Relaxed structures: PdPt on amorphous ZrO2

The learned potential PET-MAD made the oxide and the electrode by melting and quenching. DFT then relaxed the atoms toward forces of 0.1 eV/Å.

A periodic stack of oxide and electrode (O84Pd41Pt40Zr42), relaxed in r2SCAN:
207
Lattice="10.5 0 0 0 10.5 0 0 0 26.5491" pbc="T T T"
Zr 1.95 8.121 0.038
O 10.493 8.766 0.032
Zr 9.691 0.207 0.079
Zr 1.928 2.74 0.173
Zr 9.49 6.707 0.321
Zr 7.614 3.327 0.518
O 3.076 4.395 0.63
O 0.937 6.502 0.86
O 5.782 10.252 0.891
O 0.82 1.066 1.032
O 3.542 6.883 1.027
O 3.429 1.617 1.077
O 8.458 5.131 1.236
O 6.124 7.653 1.303
O 2.899 9.414 1.268
O 5.74 4.859 1.576
O 6.189 2.277 1.703
O 0.892 3.687 1.673
O 8.605 10.073 1.719
Zr 2.086 5.419 2.143
O 8.886 7.455 2.123
O 8.639 2.353 2.155
Zr 4.379 8.34 2.357
Zr 7.009 0.529 2.53
Zr 2.237 0.652 2.504
Zr 7.164 6.321 2.605
Zr 5.343 3.483 3.133
Zr 10.119 3.108 3.249
O 0.772 9.566 3.245
O 3.474 4.582 3.411
O 2.725 7.166 3.457
Zr 9.37 8.818 3.526
O 5.756 9.612 3.538
O 3.804 2.016 3.606
O 5.374 6.944 3.583
O 7.01 4.59 3.834
O 0.499 4.947 3.789
O 3.302 9.925 3.752
O 1.238 1.984 3.959
O 6.281 1.713 4.231
O 7.766 7.56 4.324
O 8.255 10.303 4.275
Zr 1.948 8.661 4.806
Zr 4.625 0.567 4.907
O 0.157 7.572 4.917
O 9.285 2.262 4.957
Zr 4.066 6.138 4.983
Zr 2.814 3.29 5.118
O 4.851 4.079 5.285
Zr 6.226 8.3 5.395
O 4.001 8.206 5.547
O 8.885 5.066 5.807
O 2.427 5.402 5.811
Zr 0.328 5.542 5.757
O 1.324 10.254 5.838
Zr 7.716 1.158 5.881
Zr 6.906 4.644 5.943
O 3.436 1.664 6.118
O 5.828 6.381 6.104
O 6.108 10.293 6.125
Zr 0.314 1.453 6.182
O 0.973 3.452 6.204
O 6.964 2.818 6.756
O 9.228 0.652 7.03
Pd 0.154 7.897 7.078
Pd 2.614 0.151 7.593
Pd 8.81 5.834 7.831
Pt 7.092 7.879 8.138
Pt 1.629 2.831 8.298
Pt 7.118 3.859 8.774
Pd 4.568 8.778 8.839
Pd 4.167 3.866 8.962
Pt 1.718 8.794 9.142
Pt 3.068 6.5 9.207
Pt 9.421 8.71 9.23
Pd 0.484 0.719 9.428
Pd 5.816 1.579 9.354
Pt 9.906 3.844 9.411
Pt 5.67 6.103 9.374
Pt 0.369 6.444 9.434
Pt 8.501 1.571 9.592
Pt 3.205 1.389 9.741
Pt 7.135 9.786 9.803
Pd 8.127 6 10.347
Pd 1.859 4.517 10.534
Pd 7.55 3.421 11.348
Pt 4.528 7.713 11.313
Pt 4.737 10.352 11.303
Pt 4.385 5.077 11.377
Pt 1.864 7.485 11.506
Pt 2.013 10.201 11.453
Pt 4.833 2.535 11.575
Pd 9.757 10.387 11.616
Pd 9.725 7.764 11.747
Pd 10.046 2.496 11.795
Pt 7.205 0.804 11.887
Pt 2.16 2.37 11.919
Pt 10.115 5.13 11.895
Pd 7.066 8.051 11.864
Pd 6.646 5.402 12.715
Pt 3.532 9.097 13.448
Pd 3.596 6.447 13.527
Pt 0.819 9.073 13.63
Pt 6.328 2.839 13.741
Pt 3.747 3.806 13.671
Pd 6.065 9.924 13.729
Pd 3.692 1.173 13.806
Pt 0.952 6.431 13.766
Pt 0.807 1.181 13.856
Pt 1.065 3.84 13.866
Pt 8.697 6.634 13.931
Pd 8.653 9.265 13.865
Pt 8.653 1.377 13.993
Pd 8.815 3.996 13.97
Pt 5.948 7.398 14.218
Pd 5.509 5.061 15.375
Pd 2.459 7.792 15.559
Pd 2.793 5.169 15.827
Pd 10.274 7.875 15.826
Pt 2.185 10.422 15.796
Pt 2.33 2.557 15.9
Pt 4.813 10.466 15.925
Pt 10.025 0.002 15.963
Pt 7.406 0.118 16.011
Pd 10.192 2.67 16.032
Pd 4.899 2.623 16.078
Pd 7.525 2.799 16.142
Pd 0.149 5.255 16.066
Pt 7.971 5.375 16.134
Pd 7.636 7.98 16.149
Pt 4.836 7.234 16.628
Pt 3.485 9.113 17.819
Pd 0.897 9.144 17.948
Pd 4.56 4.838 17.954
Pd 2.17 6.728 17.957
Pd 6.116 9.213 18.034
Pd 0.805 1.301 18.075
Pd 3.389 1.263 18.108
Pd 6.079 1.351 18.091
Pd 9.187 4.028 18.146
Pt 9.48 6.753 18.056
Pd 8.723 1.415 18.18
Pd 1.891 3.821 18.157
Pd 8.798 9.321 18.188
Pd 6.865 6.313 18.266
O 10.063 6.498 19.954
O 2.355 7.26 19.995
O 6.32 1.379 20.088
O 3.096 0.636 20.235
O 4.537 4.89 20.223
O 8.138 4.05 20.404
O 1.582 4.29 20.367
O 6.649 6.788 20.402
Zr 1.722 2.173 20.636
O 10.156 2.515 20.626
O 5.115 9.505 20.614
Zr 3.1 9.045 20.657
Zr 8.072 2.008 20.892
Zr 10.053 4.73 20.989
Zr 6.347 4.896 21.03
Zr 2.938 5.718 21.146
O 8.526 9.141 21.181
Zr 10.188 7.945 21.395
Zr 6.64 8.497 21.422
O 1.146 9.429 21.383
Zr 4.974 0.996 21.641
O 3.531 2.606 21.656
O 6.415 2.892 21.986
O 3.941 7.44 22.109
O 1.054 6.513 22.206
O 8.923 6.259 22.279
O 6.613 10.484 22.48
O 8.847 1.37 22.721
O 1.354 1.682 22.725
O 3.389 9.967 22.655
O 0.07 4.109 22.818
O 2.792 4.792 22.977
O 6.234 5.342 22.982
O 10.101 8.868 23.318
O 7.127 8.118 23.404
Zr 1.291 10.21 23.351
Zr 8.378 9.989 23.487
Zr 3.027 2.839 23.62
O 4.837 1.767 23.716
O 8.242 3.801 23.947
Zr 6.2 3.404 24.041
Zr 1.146 5.558 23.982
Zr 7.914 6.113 24.024
Zr 3.879 8.23 23.983
Zr 9.874 2.626 24.076
O 10.364 0.562 24.66
O 2.229 9.196 24.836
O 1.263 3.561 24.935
O 4.348 4.005 24.917
O 9.876 5.849 25.007
O 2.531 6.777 24.967
O 4.958 9.737 25.036
O 2.809 1.49 25.216
O 5.166 7.204 25.256
O 7.95 10.07 25.463
O 6.702 4.843 25.644
O 6.415 2.174 25.717
O 7.952 7.351 25.75
Zr 4.728 1.03 25.972
O 9.177 2.345 26.089
Zr 6.446 8.713 26.091
Zr 4.744 5.455 26.348

A periodic stack of oxide and electrode (O84Pd41Pt40Zr42), relaxed in r2SCAN:
207
Lattice="10.5 0 0 0 10.5 0 0 0 26.9224" pbc="T T T"
Zr 6.442 8.737 0.099
Zr 7.711 2.09 0.347
Zr 3.813 0.257 0.379
Zr 3.483 3.664 0.552
O 0.019 5.609 0.621
O 6.924 0.249 0.82
O 7.099 4.072 0.924
O 5.694 6.914 1.103
Zr 9.567 7.2 1.136
O 1.602 2.982 1.212
O 1.988 0.027 1.34
O 9.476 3.05 1.312
O 4.708 9.215 1.354
O 4.385 1.875 1.735
O 7.876 8.554 1.684
O 2.188 7.789 1.803
O 10.06 0.42 1.876
O 3.796 5.104 1.973
Zr 4.053 7.505 2.325
O 8.483 5.969 2.514
Zr 8.152 10.325 2.539
O 7.478 1.943 2.559
Zr 0.566 2.203 2.74
Zr 7.989 3.974 2.835
Zr 1.369 9.213 3.013
O 10.102 8.027 3.082
Zr 5.443 1.6 3.546
O 3.316 9.02 3.749
O 6.394 10.328 3.715
O 5.874 3.691 3.783
O 9.799 3.403 3.856
O 1.11 0.619 4.005
O 2.215 3.231 3.962
Zr 3.676 4.735 3.964
O 4.935 6.596 4.131
O 2.354 6.165 4.343
Zr 8.736 6.922 4.292
O 8.945 10.395 4.49
O 7.95 4.915 4.791
O 3.889 1.139 4.869
O 7.374 8.023 5.272
O 1.152 8.855 5.342
O 6.521 1.748 5.504
O 10.095 6.226 5.564
Zr 3.317 9.735 5.641
Zr 7.189 10.335 5.718
O 4.17 3.798 5.766
Zr 0.049 0.149 5.873
Zr 2.494 2.507 5.883
Zr 6.418 3.835 5.905
Zr 9.873 4.039 5.859
Zr 5.47 7.325 5.918
O 0.321 2.206 6.011
Zr 1.584 6.639 6.07
O 5.316 9.432 6.179
O 1.423 4.567 6.413
O 3.409 7.679 6.429
O 2.105 0.517 6.664
O 6.097 5.675 6.785
O 8.24 3.449 6.858
O 8.808 10.448 6.973
Pd 2.455 7.914 8.607
Pd 2.455 5.256 8.749
Pd 2.451 0.097 8.777
Pd 7.666 0.159 8.779
Pd 7.694 2.846 8.835
Pd 2.57 2.688 8.86
Pd 7.718 5.444 8.899
Pd 7.745 8.031 8.864
Pd 10.379 6.628 9.004
Pd 5.093 9.274 9.013
Pd 10.392 9.288 9.014
Pd 5.08 6.607 9.053
Pt 5.068 1.398 9.219
Pt 5.037 3.977 9.221
Pd 10.422 3.983 9.158
Pt 10.48 1.397 9.339
Pt 1.24 7.931 11.018
Pt 3.836 7.949 11.094
Pt 6.444 0.047 11.175
Pd 3.803 0.083 11.194
Pt 9.064 0.087 11.216
Pt 1.177 5.315 11.191
Pd 3.771 5.331 11.204
Pt 9.042 5.329 11.185
Pt 6.441 7.909 11.163
Pt 9.092 7.944 11.15
Pt 1.222 0.058 11.259
Pt 6.447 2.676 11.271
Pt 9.062 2.715 11.281
Pt 6.397 5.291 11.281
Pd 1.216 2.707 11.363
Pt 3.805 2.712 11.375
Pd 2.464 6.575 13.28
Pd 7.694 6.612 13.348
Pt 10.314 6.622 13.288
Pt 2.462 9.212 13.254
Pt 5.115 9.229 13.329
Pt 7.711 9.271 13.283
Pd 10.325 9.282 13.27
Pd 7.712 1.342 13.445
Pt 5.086 1.376 13.44
Pt 7.717 3.951 13.437
Pd 10.325 3.982 13.43
Pt 5.094 6.597 13.387
Pd 2.434 1.324 13.527
Pd 10.304 1.381 13.453
Pt 2.492 3.947 13.487
Pd 5.106 3.973 13.528
Pd 1.053 8.05 15.235
Pd 8.853 8.134 15.328
Pt 1.147 5.288 15.43
Pt 3.794 7.879 15.378
Pt 3.831 10.483 15.439
Pd 8.871 5.36 15.464
Pt 0.993 2.58 15.592
Pt 3.846 5.253 15.638
Pd 10.077 0.082 15.691
Pt 8.809 2.519 15.709
Pt 6.368 1.355 15.775
Pt 3.789 2.582 15.803
Pt 6.364 6.578 15.821
Pd 6.398 9.22 15.787
Pd 6.404 3.967 15.908
Pt 1.904 0.55 17.155
Pt 10.32 6.846 17.292
Pd 10.217 4.236 17.591
Pt 2.131 8.403 17.559
Pt 7.886 0.193 17.726
Pd 2.307 5.82 17.816
Pt 4.703 7.314 17.849
Pd 7.943 7.954 17.789
Pd 2.258 3.115 17.936
Pt 4.15 9.983 17.905
Pd 7.731 5.404 18.008
Pd 10.247 9.425 17.974
Pd 10.219 1.634 18.064
Pd 5.203 1.874 18.078
Pd 4.821 4.569 18.074
Pt 7.83 2.81 18.156
Pd 6.184 9.182 19.147
O 2.197 6.484 19.849
Pd 6.101 6.394 19.864
O 4.615 4.006 20.235
O 3.928 9.815 20.202
O 1.216 3.794 20.33
O 8.107 2.748 20.412
O 9.607 7.072 20.503
Zr 7.617 0.622 20.736
Zr 0.506 5.748 20.658
Zr 3.266 7.943 20.745
O 9.794 0.585 20.826
O 7.501 9.179 20.77
Zr 10.139 2.699 21.001
O 5.797 1.536 21.053
Zr 6.395 3.789 21.207
O 2.779 2.125 21.49
Zr 3.112 4.074 21.619
O 4.516 6.767 21.627
Zr 4.053 0.665 21.721
Zr 8.13 7.509 21.741
O 7.066 5.676 21.778
O 9.685 4.468 21.885
O 1.785 8.671 22.01
O 1.778 5.61 22.287
Zr 0.258 10.202 22.404
O 9.435 8.796 22.74
O 4.99 4.24 22.759
O 10.238 1.896 22.932
O 7.605 0.446 22.953
O 4.335 9.429 22.964
O 7.391 3.113 23.107
O 6.56 8.143 23.09
O 2.131 0.296 23.197
Zr 5.499 6.54 23.549
O 4.688 1.445 23.627
O 8.784 6.652 23.65
O 2.687 3.691 23.722
Zr 8.72 4.663 23.763
Zr 2.618 8.837 24.09
Zr 6.09 9.986 24.052
O 3.514 6.947 24.169
Zr 8.796 1.407 24.405
Zr 1.878 5.634 24.391
Zr 2.459 1.846 24.484
Zr 5.637 3.129 24.454
O 1.017 7.609 24.537
O 10.253 10.241 24.51
O 6.769 5.088 24.579
O 0.05 4.903 24.725
Zr 9.386 8.232 24.824
O 7.655 9.33 25.276
O 6.807 1.724 25.361
O 8.854 3.304 25.469
O 5.731 7.284 25.499
O 0.904 1.986 25.699
O 2.374 10.129 25.726
O 5.077 9.93 25.812
O 3.714 2.012 26.088
O 4.99 4.26 26.124
O 2.213 4.615 26.192
O 9.126 0.947 26.397
O 8.21 6.927 26.495
Zr 0.182 3.868 26.64
Zr 6.485 5.68 26.637
Zr 0.46 0.102 26.734
O 10.255 8.701 26.764

A periodic stack of oxide and electrode (O84Pd41Pt40Zr42), relaxed in r2SCAN:
207
Lattice="10.5 0 0 0 10.5 0 0 0 26.5283" pbc="T T T"
O 4.366 9.876 0.046
O 3.575 2.857 0.143
O 8.542 4.092 0.079
Zr 7.883 9.115 0.076
Zr 1.306 5.342 0.165
Zr 6.246 5.902 0.165
Zr 3.386 8.167 0.194
Zr 7.447 2.274 0.321
O 0.168 0.643 0.414
Zr 1.65 2.07 0.72
O 5.604 1.395 0.862
O 4.536 6.538 0.857
O 8.072 0.442 1.011
O 6.129 3.99 1.111
O 10.261 6.047 1.414
O 2.122 6.91 1.411
O 6.384 8.792 1.428
O 1.572 3.936 1.599
O 7.692 6.391 1.565
Zr 4.533 3.079 1.917
O 9.086 8.775 1.866
O 3.222 1.042 1.977
Zr 8.778 4.681 2.188
Zr 5.099 10.292 2.167
Zr 9.653 0.374 2.3
O 8.343 2.578 2.303
O 3.737 8.746 2.379
O 0.732 1.68 2.687
Zr 0.361 7.512 2.672
O 3.682 4.67 2.893
O 0.8 9.53 2.923
Zr 3.746 6.699 3.022
Zr 7.38 7.891 3.042
O 5.55 1.914 3.329
O 5.769 6.624 3.302
O 10.197 4.356 3.546
Zr 2.105 0.463 3.646
O 6.394 9.671 3.707
Zr 1.618 4.194 3.8
O 7.45 4.562 3.791
O 1.752 6.423 3.901
O 9.305 7.289 4.025
O 8.869 0.685 4.172
O 2.817 2.499 4.179
Zr 7.464 2.521 4.249
O 3.847 0.11 4.732
Zr 6.121 5.633 5.112
O 4.128 6.247 5.21
O 7.013 7.681 5.19
Zr 4.488 2.098 5.298
O 5.721 3.677 5.399
O 1.121 0.484 5.554
O 6.455 1.17 5.66
O 8.895 2.647 5.734
O 2.306 8.424 5.684
Zr 6.497 9.682 5.735
O 1.722 4.546 5.795
Zr 9.722 0.78 6.083
Zr 8.925 7.283 6.104
Zr 2.3 6.479 6.212
O 8.584 9.496 6.308
O 7.843 5.603 6.378
O 0.262 6.825 6.606
Zr 2.944 9.967 6.641
O 4.899 9.223 6.801
O 3.587 1.564 6.983
Pt 8.432 3.756 7.379
Pd 0.618 4.178 7.582
Pd 1.871 1.899 8.238
Pd 4.552 2.926 8.44
Pd 4.869 6 8.362
Pd 8.26 9.722 8.437
Pd 7.056 1.815 8.632
Pd 9.701 1.844 8.664
Pd 7.509 7.007 8.692
Pd 10.355 7.367 8.685
Pd 0.474 9.937 8.721
Pt 5.166 8.653 8.777
Pd 2.632 7.598 8.852
Pt 2.571 4.963 9.076
Pt 6.792 4.329 9.319
Pt 2.999 10.219 9.388
Pt 9.366 5.001 9.464
Pd 5.395 0.639 10.18
Pt 0.841 3.412 10.262
Pt 3.023 2.006 10.64
Pt 8.326 0.691 10.724
Pd 4.473 4.197 10.715
Pd 6.985 8.819 10.736
Pt 9.547 8.673 10.837
Pt 5.87 6.464 10.88
Pt 0.565 0.834 11.077
Pd 0.69 6.085 11.084
Pd 1.591 8.711 11.11
Pt 4.341 8.852 11.277
Pt 8.98 3.119 11.382
Pd 3.249 6.381 11.443
Pt 8.472 6.337 11.52
Pt 6.802 4.273 12.054
Pd 4.976 2.296 12.453
Pd 2.279 3.88 12.456
Pd 6.509 0.095 12.601
Pt 2.989 0.287 12.579
Pt 9.381 10.379 13.045
Pd 10.017 4.838 13.217
Pt 0.013 7.71 13.207
Pd 0.254 2.261 13.326
Pt 5.312 7.329 13.279
Pd 7.839 8.193 13.332
Pt 2.677 8.208 13.483
Pd 7.741 2.296 13.599
Pd 4.612 4.769 13.631
Pd 7.386 5.678 14.157
Pt 1.893 5.795 14.188
Pt 4.742 9.694 14.284
Pd 1.171 10.359 14.416
Pd 2.824 2.177 14.53
Pt 5.397 1.673 14.879
Pt 7.352 10.246 15.111
Pt 9.55 1.198 15.485
Pt 10.094 6.31 15.456
Pd 0.813 3.788 15.643
Pd 8.695 3.774 15.596
Pt 3.903 6.862 15.573
Pt 9.582 8.966 15.55
Pt 6.003 4.097 15.841
Pt 6.28 7.879 15.774
Pt 1.541 8.085 15.949
Pt 3.399 4.26 16.07
Pt 3.12 10.136 16.254
Pd 1.329 1.415 16.845
Pt 7.874 6.119 16.795
Pt 7.117 1.888 16.867
Pd 4.126 1.973 17.231
Pt 5.611 10.172 17.194
Pd 2.031 6.09 17.561
Pd 8.725 10.274 17.739
Pt 10.059 4.974 17.822
Pd 5.214 5.918 17.763
Pd 9.647 2.392 17.915
Pd 9.87 7.66 17.918
Pd 3.843 8.282 18.036
Pt 1.177 9.535 18.094
Pd 1.924 3.504 18.314
Pd 7.452 4.121 18.323
Pd 6.961 8.129 18.275
Pt 2.529 0.893 19.183
Zr 5.921 1.095 19.449
O 7.7 0.136 19.645
O 7.04 2.774 19.82
O 5.011 6.237 19.869
O 2.518 4.607 20.034
O 4.453 2.364 20.401
O 0.766 7.085 20.458
O 7.187 8.019 20.51
O 10.251 2.972 20.63
Zr 4.422 4.451 20.558
Zr 0.617 5.122 20.673
Zr 5.039 8.159 20.658
O 10.371 10.024 20.699
O 5.1 10.226 20.799
O 8.995 5.184 21.031
O 2.358 0.048 21.135
Zr 8.426 9.663 21.224
Zr 8.274 3.224 21.296
Zr 1.255 8.706 21.538
Zr 0.528 1.347 21.722
O 6.46 4.665 21.711
O 3.247 7.896 21.656
Zr 7.627 6.431 21.896
Zr 4.011 1.142 22.13
O 8.801 1.2 22.051
O 2.282 2.322 22.151
O 9.25 7.931 22.214
O 6.048 1.887 22.426
O 4.001 4.835 22.538
O 1.402 5.122 22.548
O 5.74 7.427 22.563
O 7.227 9.739 22.881
O 0.647 10.319 23.203
O 1.285 7.639 23.349
O 0.132 2.856 23.372
O 7.902 3.352 23.361
Zr 3.087 6.585 23.355
Zr 5.704 3.785 23.544
Zr 7.475 1.145 23.747
O 8.45 5.91 23.67
Zr 2.034 3.577 23.807
O 4.497 10.461 23.778
O 3.948 2.605 23.917
Zr 9.89 7.289 24.075
Zr 5.762 8.805 24.149
Zr 9.395 3.865 24.72
O 4.03 7.754 24.734
O 5.891 5.12 24.914
O 2.586 5.384 24.978
O 6.197 2.333 25.077
O 8.77 1.853 25.249
O 10.402 5.707 25.231
O 9.464 8.881 25.242
Zr 0.748 10.197 25.22
O 6.798 10.297 25.285
O 2.297 0.994 25.473
O 6.816 7.665 25.535
Zr 4.422 1.223 25.589
O 0.911 3.417 25.717
O 1.611 8.618 25.948

A periodic stack of oxide and electrode (O84Pd41Pt40Zr42), relaxed in r2SCAN:
207
Lattice="10.5 0 0 0 10.5 0 0 0 26.626" pbc="T T T"
O 2.462 0.598 0.232
O 4.345 2.726 0.174
Zr 3.749 7.646 0.205
Zr 8.851 9.186 0.24
O 4.897 9.374 0.466
Zr 6.705 5.955 0.556
O 8.393 2.56 0.679
O 0.999 3.041 0.706
Zr 9.721 4.367 0.666
O 10.446 0.244 1.023
Zr 6.334 2.618 1.125
O 7.325 7.978 1.111
O 0.579 5.605 1.25
O 2.181 8.401 1.188
O 4.942 6.691 1.534
O 9.857 8.112 1.635
O 3.016 4.426 1.847
O 7.867 10.383 1.817
O 5.308 1.053 1.95
O 5.992 4.454 2.025
O 8.257 5.578 2.053
Zr 1.895 10.425 2.108
Zr 5.999 9.521 2.241
Zr 9.172 1.431 2.459
Zr 1.1 7.083 2.526
O 9.768 3.475 2.673
O 2.908 1.844 2.765
Zr 1.436 3.421 2.857
O 7.298 2.394 3.13
Zr 4.246 5.405 3.101
Zr 8.413 7.526 3.053
O 3.909 9.746 3.146
O 0.654 1.315 3.22
O 3.084 7.023 3.507
O 1.327 9.115 3.547
Zr 7.524 4.397 3.626
O 6.451 8.08 3.593
O 1.186 5.198 3.787
Zr 4.305 1.127 3.957
O 10.208 7.133 3.963
O 6.202 0.063 4.299
O 9.095 1.066 4.527
O 5.682 4.921 4.5
O 3.288 4.169 4.612
O 8.023 6.073 4.686
O 8.582 8.838 4.675
Zr 2.919 8.642 4.82
O 2.678 0.408 5.117
Zr 0.554 1.01 5.294
Zr 7.306 1.498 5.404
O 5.277 2.243 5.473
O 0.814 3.047 5.496
O 7.93 3.562 5.582
O 4.762 8.313 5.711
Zr 6.769 8.851 5.653
Zr 1.415 5.046 5.782
O 1.669 7.338 5.834
Zr 9.997 7.879 5.843
Zr 4.682 4.091 6.148
O 0.205 9.753 6.219
O 10.128 5.793 6.466
Zr 8.076 5.406 6.643
O 7.332 0.01 6.676
O 8.088 7.569 6.907
O 3.03 4.921 7.059
O 6.067 5.235 7.132
Pd 2.895 0.832 7.189
Pd 9.675 2.86 7.169
Pd 1.61 8.816 7.585
Pt 4.389 9.087 7.601
Pt 3.034 4.87 9.124
Pt 5.68 4.915 9.145
Pd 0.519 2.21 9.238
Pd 5.742 2.307 9.166
Pt 0.435 4.84 9.242
Pt 8.212 7.445 9.19
Pd 8.26 10.117 9.178
Pt 8.345 2.22 9.302
Pd 3.143 2.309 9.292
Pd 8.348 4.808 9.251
Pt 0.314 7.45 9.413
Pd 2.961 7.515 9.429
Pt 5.613 7.587 9.357
Pt 0.372 10.128 9.439
Pt 5.678 10.246 9.507
Pt 3.031 10.204 9.578
Pt 4.377 3.856 11.321
Pd 9.591 1.061 11.426
Pt 6.986 3.74 11.379
Pd 9.631 3.69 11.425
Pt 1.744 3.773 11.366
Pt 9.518 6.339 11.443
Pt 6.906 6.387 11.394
Pt 1.699 1.143 11.484
Pt 6.993 1.115 11.451
Pt 4.362 1.194 11.541
Pt 1.659 6.37 11.547
Pd 4.281 6.444 11.491
Pd 6.892 8.993 11.533
Pd 9.468 8.954 11.472
Pt 1.624 8.999 11.619
Pd 4.282 9.036 11.674
Pt 3.003 2.643 13.528
Pd 8.222 5.197 13.526
Pd 0.404 2.545 13.583
Pd 8.271 2.556 13.558
Pt 5.645 2.685 13.565
Pt 0.348 5.169 13.641
Pd 2.965 5.246 13.644
Pt 5.587 5.323 13.586
Pt 8.123 7.82 13.646
Pt 0.285 10.412 13.637
Pd 8.174 10.439 13.633
Pt 5.575 0.042 13.74
Pd 0.233 7.785 13.666
Pd 2.86 7.849 13.734
Pd 2.921 10.482 13.691
Pt 5.503 7.933 13.782
Pt 6.935 4.052 15.646
Pt 9.516 1.317 15.73
Pt 1.597 1.372 15.741
Pd 4.245 1.48 15.663
Pt 9.585 3.931 15.691
Pd 6.915 1.44 15.832
Pd 1.722 3.941 15.823
Pd 4.326 4.067 15.764
Pd 9.397 6.567 15.774
Pt 6.742 6.664 15.812
Pd 1.474 9.189 15.774
Pt 9.346 9.223 15.795
Pt 1.566 6.553 15.855
Pt 4.164 6.654 15.856
Pd 4.129 9.257 15.893
Pt 6.719 9.319 15.929
Pt 2.688 0.06 17.746
Pd 0.227 5.121 17.789
Pd 7.842 5.22 17.815
Pd 0.105 7.913 17.844
Pd 7.936 7.929 17.843
Pd 0.041 0.253 17.94
Pt 5.267 0.423 17.855
Pd 3.165 2.639 17.886
Pd 8.651 2.663 17.885
Pd 5.908 3.103 17.907
Pd 3.452 5.317 18.028
Pd 2.819 7.918 17.975
Pd 7.816 0.077 18.156
O 0.111 9.914 19.831
O 0.512 5.063 19.934
Zr 5.895 5.268 19.882
O 7.922 5.549 19.995
O 4.354 9.123 19.956
O 1.985 7.755 20.087
Zr 3.52 0.522 20.235
O 2.893 2.433 20.162
O 3.74 5.515 20.238
O 7.812 0.187 20.472
O 5.825 7.205 20.513
Zr 2.194 4.21 20.58
Zr 9.706 0.994 20.723
O 8.37 2.679 20.679
Zr 9.326 4.46 20.812
Zr 6.263 9.305 20.826
Zr 3.768 7.479 21.098
O 5.308 0.763 21.227
O 5.87 3.831 21.206
Zr 0.734 8.693 21.384
O 0.353 2.806 21.571
O 2.321 10.192 21.665
Zr 6.739 2.088 21.764
O 10.164 10.372 22.281
O 4.764 8.88 22.45
O 2.172 4.7 22.523
O 7.315 8.797 22.47
O 2.228 7.742 22.671
O 9.857 7.802 22.654
O 9.449 4.799 22.77
O 4.613 6.295 22.999
O 7.918 1 23.187
Zr 0.619 3.662 23.492
O 6.731 3.13 23.598
Zr 2.937 9.699 23.597
O 7.292 6.309 23.715
Zr 8.836 9.544 23.652
Zr 5.978 7.976 23.932
Zr 2.799 6.161 24.055
Zr 5.813 4.849 24.198
Zr 9.353 6.396 24.218
O 4.228 0.447 24.376
O 0.739 5.501 24.498
O 1.298 10.373 24.505
O 3.899 4.424 24.632
O 3.617 8.136 24.815
O 1.843 2.718 24.874
Zr 7.912 2.057 24.976
O 9.794 2.938 25.03
O 7.201 9.078 25.047
O 9.601 8.223 25.19
O 9.186 0.361 25.403
O 5.593 6.635 25.6
Zr 0.664 1.204 25.839
O 6.429 1.316 26.092
O 6.557 4.161 26.057
O 8.7 5.677 26.076
O 2.771 5.986 26.149
Zr 4.443 0.714 26.292
Zr 2.807 3.895 26.403
